Relaxed surfaces of CdZn4S5 (I-4)

Miller indices refer to the conventional cell with roughly a = 8.6 Å, c = 5.4 Å. A slab's termination, or an adsorbate's site, needn't be the most stable one. Unless it was free, the lattice is the bulk crystal's, which may come from another functional.

A (120) slab (6 Cd, 30 S and 24 Zn atoms), relaxed in r2SCAN+rVV10:
60
Lattice="5.4531 0 0 0 19.2327 0 0 0 24.2073" pbc="T T F"
S 3.905 0.06 6.983
S 4.191 11.371 7.08
S 4.229 15.538 7.111
S 4.108 3.858 7.21
S 4.069 7.657 7.2
Cd 3.02 13.461 7.608
Zn 2.998 1.975 7.726
Zn 3.026 9.57 7.75
Zn 3.02 17.345 7.677
Zn 3.02 5.749 7.761
Cd 5.342 0.008 9.043
Zn 5.377 3.857 9.134
Zn 5.387 7.719 9.088
Zn 5.361 11.49 9.067
Zn 5.362 15.399 9.115
S 1.223 5.787 9.15
S 1.3 9.608 9.235
S 1.374 17.214 9.236
S 1.363 2.033 9.294
S 1.174 13.446 9.273
S 3.918 11.559 10.945
S 4.127 3.734 11.137
S 4.146 7.805 11.105
Zn 2.632 13.503 11.117
S 4.021 15.389 11.07
Cd 2.656 5.775 11.243
Zn 2.662 9.604 11.153
Zn 2.646 17.283 11.203
S 3.937 19.22 11.193
Zn 2.653 1.926 11.252
Zn 5.373 0.026 13.004
Cd 5.382 11.535 12.964
Zn 5.379 15.383 12.956
S 1.211 17.322 13.015
S 1.295 1.92 13.137
Zn 5.358 3.806 13.09
Zn 5.388 7.705 13.055
S 1.419 9.504 13.102
S 1.401 13.575 13.07
S 1.191 5.751 13.262
S 3.901 3.864 14.934
S 4.09 15.276 14.913
S 4.101 0.096 14.971
S 4.026 7.702 14.973
Zn 2.635 1.911 15.092
Zn 2.634 5.82 15.14
Zn 2.66 9.59 15.119
S 3.95 11.523 15.057
Zn 2.651 13.453 15.073
Cd 2.616 17.302 15.164
Zn 0.294 11.56 16.447
Zn 0.299 7.739 16.457
Zn 0.271 15.334 16.481
Zn 0.293 19.197 16.531
Cd 0.294 3.848 16.6
S 1.342 9.653 17.007
S 1.381 13.452 16.997
S 1.503 1.771 17.097
S 1.465 5.938 17.127
S 1.178 17.249 17.224

A (100) slab (3 Cd, 15 S and 12 Zn atoms), relaxed in r2SCAN+rVV10:
30
Lattice="5.4531 0 0 0 8.6011 0 0 0 28.2108" pbc="T T F"
S 4.065 5.379 7.877
Zn 5.435 3.776 8.192
S 1.388 2.291 8.756
Zn 5.075 6.788 9.361
S 4.016 0.091 9.723
Cd 2.71 4.188 9.775
Zn 0.072 1.585 10.602
S 1.324 6.099 10.703
Zn 2.793 7.82 11.455
S 4.267 3.362 11.574
S 1.496 0.929 12.311
Zn 0.048 5.145 12.429
Zn 2.794 2.618 13.232
S 4.015 6.772 13.164
Cd 0.009 0 14.105
S 1.422 4.301 14.105
S 4.015 1.829 15.047
Zn 2.794 5.983 14.979
Zn 0.048 3.456 15.782
S 1.496 7.672 15.9
S 4.267 5.239 16.637
Zn 2.793 0.781 16.756
S 1.324 2.502 17.508
Zn 0.072 7.016 17.609
Cd 2.71 4.413 18.436
S 4.016 8.51 18.488
Zn 5.075 1.813 18.85
S 1.388 6.311 19.455
Zn 5.435 4.825 20.019
S 4.065 3.222 20.334

A (130) slab (8 Cd, 40 S and 32 Zn atoms), relaxed in r2SCAN+rVV10 with the first 30 atoms held:
80
Lattice="10.9062 0 0 2.7266 13.5996 0 0 0 25.2597" pbc="T T F"
S 3.994 11.181 10.624
S 9.447 11.181 10.624
Zn 2.724 13.091 10.995
Zn 8.177 13.091 10.995
S 1.363 1.36 11.27
S 6.816 1.36 11.27
Zn 5.45 3.229 11.545
Zn 10.904 3.229 11.545
S 1.267 5.139 11.916
S 6.72 5.139 11.916
Zn 5.456 7.075 12.121
Zn 10.909 7.075 12.121
S 6.912 8.873 12.329
S 12.366 8.873 12.329
Cd 5.453 10.88 12.63
Cd 10.906 10.88 12.63
S 6.912 12.886 12.931
S 12.366 12.886 12.931
Zn 2.729 1.085 13.139
Zn 8.182 1.085 13.139
S 3.994 3.021 13.343
S 9.447 3.021 13.343
Zn 2.724 4.931 13.715
Zn 8.177 4.931 13.715
S 4.09 6.8 13.99
S 9.543 6.8 13.99
Zn 2.724 8.668 14.265
Zn 8.177 8.668 14.265
S 3.994 10.579 14.636
S 9.447 10.579 14.636
Cd 9.85 1.53 7.28
S 7.313 1.84 7.295
S 1.359 2.011 7.331
S 6.795 5.741 7.707
S 1.408 5.855 7.778
Zn 6.081 3.623 8.051
Zn 11.4 3.897 8.213
S 6.879 9.493 8.439
S 12.376 9.527 8.429
Zn 5.814 7.523 8.667
Zn 11.285 7.589 8.732
S 6.861 13.281 9.069
S 12.256 13.252 9.135
Zn 11.214 11.249 9.22
Zn 5.822 11.318 9.239
Zn 2.656 1.421 9.263
Zn 8.051 1.437 9.42
S 4.272 3.286 9.488
S 9.631 3.407 9.634
Cd 2.812 5.322 9.837
Cd 8.144 5.429 9.805
S 4.163 7.417 10.222
S 9.604 7.443 10.232
Zn 2.724 9.251 10.364
Zn 8.137 9.259 10.355
Zn 2.709 12.502 14.902
Zn 8.151 12.507 14.899
S 1.422 0.729 15.031
S 6.892 0.733 15.035
Cd 5.538 2.826 15.428
Cd 10.871 2.745 15.45
S 1.451 4.766 15.628
S 6.998 4.861 15.768
Zn 10.773 6.756 15.843
Zn 5.381 6.718 15.992
Zn 5.822 10.397 16.007
S 12.254 8.541 16.131
Zn 11.213 10.555 16.051
S 6.87 8.445 16.19
Zn 3.106 0.543 16.527
Zn 8.54 0.668 16.592
S 6.9 12.2 16.81
S 12.353 12.301 16.839
Zn 3.217 4.253 17.047
Zn 8.811 4.552 17.208
S 4.127 2.291 17.476
S 9.528 2.436 17.558
S 4.086 6.141 17.928
S 10.039 6.335 17.966
Cd 1.675 6.638 17.969

A (130) slab (8 Cd, 40 S and 32 Zn atoms), relaxed in r2SCAN+rVV10:
80
Lattice="5.4531 0 0 0 27.1992 0 0 0 25.2597" pbc="T T F"
S 4.159 15.484 7.258
S 1.623 2.046 7.351
S 1.201 5.792 7.67
S 3.958 19.332 7.684
Cd 0.041 0.378 7.902
Zn 3.114 17.214 8.048
Zn 0.348 3.802 8.132
S 1.341 9.54 8.329
S 4.146 23.036 8.482
Zn 0.259 7.632 8.628
Zn 3.012 21.028 8.71
S 1.379 13.326 8.899
Zn 0.29 11.428 9.108
Zn 5.403 15.152 9.065
S 3.791 26.768 9.342
Zn 2.628 1.621 9.44
Zn 2.893 24.563 9.386
S 4.133 3.388 9.636
S 1.432 16.976 9.602
Cd 2.636 5.468 9.708
Cd 5.388 18.944 9.714
S 4.066 7.449 10.182
Zn 2.637 9.345 10.209
S 1.397 20.997 10.285
S 3.908 11.23 10.473
Zn 5.343 22.71 10.47
S 1.128 24.747 10.728
Zn 2.642 13.277 10.767
S 4.107 14.996 11.159
Zn 5.368 26.662 11.195
S 1.272 1.365 11.308
Zn 2.687 16.826 11.543
Zn 5.361 3.242 11.643
S 1.202 5.152 11.828
S 4.006 18.735 11.867
Zn 5.387 7.112 12.069
S 1.36 8.918 12.199
Zn 2.679 20.581 12.235
S 4.162 22.422 12.433
Cd 5.351 11.032 12.475
S 1.436 12.937 12.826
Cd 2.624 24.327 12.785
Zn 5.405 14.778 13.025
S 4.087 26.441 13.061
Zn 2.661 1.048 13.191
S 3.928 3.007 13.431
S 1.279 16.624 13.393
Zn 2.634 4.918 13.617
Zn 5.413 18.533 13.716
S 3.998 6.794 13.952
Zn 2.642 8.697 14.065
S 1.381 20.363 14.101
S 3.855 10.612 14.531
Zn 5.368 22.082 14.493
Zn 2.617 12.649 14.79
S 1.181 24.129 14.786
S 4.124 14.362 14.974
S 1.339 0.711 15.078
Zn 5.364 26.014 15.051
Cd 2.662 16.415 15.546
Cd 5.363 2.692 15.552
S 1.407 4.772 15.624
S 4.159 18.383 15.658
Zn 5.354 6.539 15.82
S 1.064 8.591 15.918
Zn 0.166 10.796 15.874
Zn 2.677 20.207 16.195
Zn 3.017 23.931 16.152
S 4.106 22.033 16.361
Zn 0.285 14.331 16.55
Zn 2.986 0.528 16.632
S 1.42 12.323 16.778
S 4.067 25.819 16.931
Zn 3.075 4.357 17.128
Zn 0.387 18.144 17.212
Cd 2.767 7.782 17.358
S 3.927 2.368 17.59
S 1.232 16.027 17.576
S 4.349 6.114 17.909
S 1.433 19.875 18.001

A (130) slab (8 Cd, 40 S and 32 Zn atoms), relaxed in r2SCAN+rVV10:
80
Lattice="5.4531 0 0 0 27.1992 0 0 0 25.2597" pbc="T T F"
S 1.621 2.048 7.344
S 4.157 15.485 7.273
S 1.199 5.789 7.68
S 3.955 19.332 7.681
Cd 0.073 0.317 7.851
Zn 0.347 3.794 8.131
Zn 3.109 17.22 8.056
S 1.341 9.537 8.344
S 4.142 23.039 8.469
Zn 0.261 7.626 8.64
Zn 3.009 21.033 8.702
S 1.376 13.323 8.914
Zn 0.289 11.422 9.124
Zn 5.399 15.146 9.085
S 3.801 26.774 9.324
Zn 2.63 1.618 9.423
Zn 2.898 24.582 9.366
S 4.133 3.386 9.635
S 1.428 16.974 9.607
Cd 2.64 5.462 9.714
Cd 5.387 18.947 9.71
S 4.066 7.446 10.193
Zn 2.637 9.34 10.225
S 1.394 21 10.276
S 3.907 11.226 10.49
Zn 5.342 22.718 10.454
S 1.13 24.75 10.709
Zn 2.638 13.27 10.784
S 4.103 14.993 11.169
Zn 5.369 26.667 11.176
S 1.275 1.367 11.297
Zn 2.684 16.826 11.549
Zn 5.362 3.24 11.638
S 1.203 5.152 11.832
S 4.003 18.737 11.863
Zn 5.387 7.108 12.082
S 1.362 8.915 12.214
Zn 2.677 20.586 12.224
S 4.16 22.427 12.419
Cd 5.349 11.023 12.493
S 1.433 12.932 12.841
Cd 2.623 24.336 12.767
Zn 5.404 14.773 13.035
S 4.088 26.444 13.046
Zn 2.66 1.052 13.178
S 3.929 3.008 13.427
S 1.276 16.622 13.397
Zn 2.635 4.919 13.621
Zn 5.41 18.533 13.711
S 4.002 6.793 13.963
Zn 2.642 8.692 14.084
S 1.377 20.366 14.09
Zn 5.365 22.089 14.475
S 3.857 10.609 14.551
Zn 2.616 12.641 14.805
S 1.18 24.133 14.769
S 4.12 14.359 14.984
Zn 5.364 26.019 15.035
S 1.34 0.713 15.066
Cd 5.366 2.697 15.546
Cd 2.66 16.412 15.55
S 1.406 4.774 15.625
S 4.154 18.385 15.653
Zn 5.356 6.542 15.837
S 1.074 8.585 15.935
Zn 0.171 10.777 15.894
Zn 3.016 23.937 16.136
Zn 2.672 20.213 16.174
S 4.102 22.036 16.346
Zn 2.988 0.534 16.62
Zn 0.282 14.326 16.558
S 1.416 12.32 16.791
S 4.067 25.822 16.915
Zn 3.073 4.366 17.128
Zn 0.382 18.139 17.204
Cd 2.8 7.843 17.408
S 3.926 2.37 17.58
S 1.228 16.027 17.578
S 4.347 6.112 17.915
S 1.431 19.874 17.987

A (110) slab (6 Cd, 30 S and 24 Zn atoms), relaxed in r2SCAN+rVV10 with the first 30 atoms held:
60
Lattice="6.6651 0 0 2.2036 9.9519 0 0 0 32.6258" pbc="T T F"
Zn 2.198 3.971 12.025
Zn 6.633 8.947 12.025
S 1.242 1.945 12.644
S 5.676 6.921 12.644
Cd 5.55 2.488 13.272
Cd 3.319 7.464 13.272
S 4.386 0.367 13.9
S 2.156 5.343 13.9
Zn 2.238 1 14.518
Zn 6.672 5.976 14.518
S 5.526 4.077 15.201
S 3.295 9.053 15.201
Zn 3.296 4.468 15.723
Zn 7.73 9.444 15.723
S 2.217 2.488 16.313
S 6.652 7.464 16.313
Zn 6.686 3 16.902
Zn 4.455 7.976 16.902
S 5.495 1.075 17.425
S 3.264 6.051 17.425
Zn 3.314 1.483 18.107
Zn 7.748 6.459 18.107
S 6.792 4.433 18.726
S 4.561 9.409 18.726
Cd 0 0 19.354
Cd 4.434 4.976 19.354
S 3.271 2.855 19.982
S 7.705 7.831 19.982
Zn 1.123 3.488 20.6
Zn 5.557 8.464 20.6
S 3.361 2.71 7.549
S 7.627 7.637 7.656
Cd 8.389 9.821 7.954
Zn 1.674 3.407 8.698
S 4.383 6.375 8.916
Zn 5.75 8.115 8.879
S 6.684 1.786 9.206
Zn 4.332 2.199 9.477
Zn 2.255 6.913 9.543
S 3.37 0.02 10.205
S 7.749 4.992 10.233
Zn 5.473 5.508 10.745
Zn 1.166 0.496 10.845
S 2.151 8.524 11.281
S 4.361 3.564 11.354
S 6.606 1.617 21.25
S 4.469 6.54 21.363
Zn 2.205 6.859 21.726
Zn 4.428 2.095 21.912
S 3.252 0.039 22.368
S 1.145 4.937 22.461
Zn 1.029 0.796 23.111
Zn 5.583 5.329 23.097
S 2.051 8.624 23.356
S 4.485 3.46 23.741
Zn 6.497 8.61 23.8
Zn 2.243 3.426 23.94
Cd 3.698 7.676 24.727
S 1.207 1.839 25.031
S 5.861 6.839 25.031

A (120) slab (9 Cd, 45 S and 36 Zn atoms), relaxed in r2SCAN+rVV10 with the first 30 atoms held:
90
Lattice="5.4531 0 0 0 19.2327 0 0 0 29.9771" pbc="T T F"
Zn 0.003 15.378 13.031
S 1.267 17.324 12.96
Zn 5.45 0.034 13.057
S 1.363 1.923 13.065
Zn 5.45 3.812 13.073
Zn 0.003 7.701 13.1
S 1.459 9.511 13.051
Cd 0 11.54 13.065
S 1.459 13.568 13.08
S 1.267 5.756 13.171
S 3.994 3.861 14.883
S 4.186 0.105 15.003
Zn 2.729 1.915 14.954
Zn 2.724 5.804 14.98
S 4.09 7.693 14.989
Zn 2.724 9.582 14.997
Zn 2.729 13.471 15.023
S 4.186 15.281 14.974
Cd 2.727 17.309 14.989
S 3.994 11.525 15.094
S 1.267 9.631 16.806
Zn 0.003 0.008 16.946
S 1.459 1.818 16.898
Cd 0 3.847 16.912
S 1.459 5.875 16.926
Zn 0.003 7.685 16.877
Zn 5.45 11.574 16.904
S 1.363 13.463 16.912
Zn 5.45 15.352 16.92
S 1.267 17.295 17.017
S 4.003 0.052 6.978
S 4.279 11.381 7.105
S 4.318 15.527 7.136
S 4.188 3.859 7.171
S 4.155 7.667 7.192
Cd 3.093 13.461 7.633
Zn 3.084 1.973 7.687
Zn 3.102 5.752 7.717
Zn 3.105 9.575 7.74
Zn 3.107 17.342 7.669
Cd 5.42 0.005 9.057
Zn 0.003 3.855 9.099
S 1.298 5.789 9.097
Zn 0.011 7.726 9.089
Zn 5.434 11.493 9.104
S 1.446 2.033 9.249
S 1.381 9.613 9.224
Zn 5.437 15.394 9.152
S 1.455 17.21 9.22
S 1.255 13.444 9.301
S 4.012 11.56 10.995
S 4.215 3.733 11.105
S 4.231 7.812 11.113
Zn 2.748 9.61 11.128
Zn 2.718 13.496 11.134
S 4.104 15.384 11.114
Zn 2.743 1.925 11.194
Cd 2.753 5.778 11.163
Zn 2.735 17.281 11.17
S 4.024 19.218 11.21
Zn 2.718 1.89 18.843
Zn 2.748 5.777 18.849
Cd 2.753 9.608 18.814
Zn 2.743 13.461 18.783
S 4.024 15.401 18.767
Zn 2.735 17.338 18.807
S 4.104 0.002 18.864
S 4.231 7.574 18.864
S 4.215 11.653 18.872
S 4.012 3.826 18.982
S 1.255 1.942 20.676
S 1.446 13.354 20.728
S 1.381 5.774 20.753
S 1.455 17.409 20.758
Zn 5.437 19.225 20.825
Zn 5.434 3.894 20.873
Zn 0.011 7.66 20.888
S 1.298 9.597 20.88
Zn 0.003 11.531 20.878
Cd 5.42 15.382 20.92
Zn 3.105 5.812 22.237
Cd 3.093 1.925 22.344
Zn 3.102 9.634 22.26
Zn 3.084 13.413 22.29
Zn 3.107 17.277 22.309
S 4.155 7.72 22.785
S 4.188 11.528 22.806
S 4.318 19.092 22.841
S 4.279 4.005 22.872
S 4.003 15.334 22.999
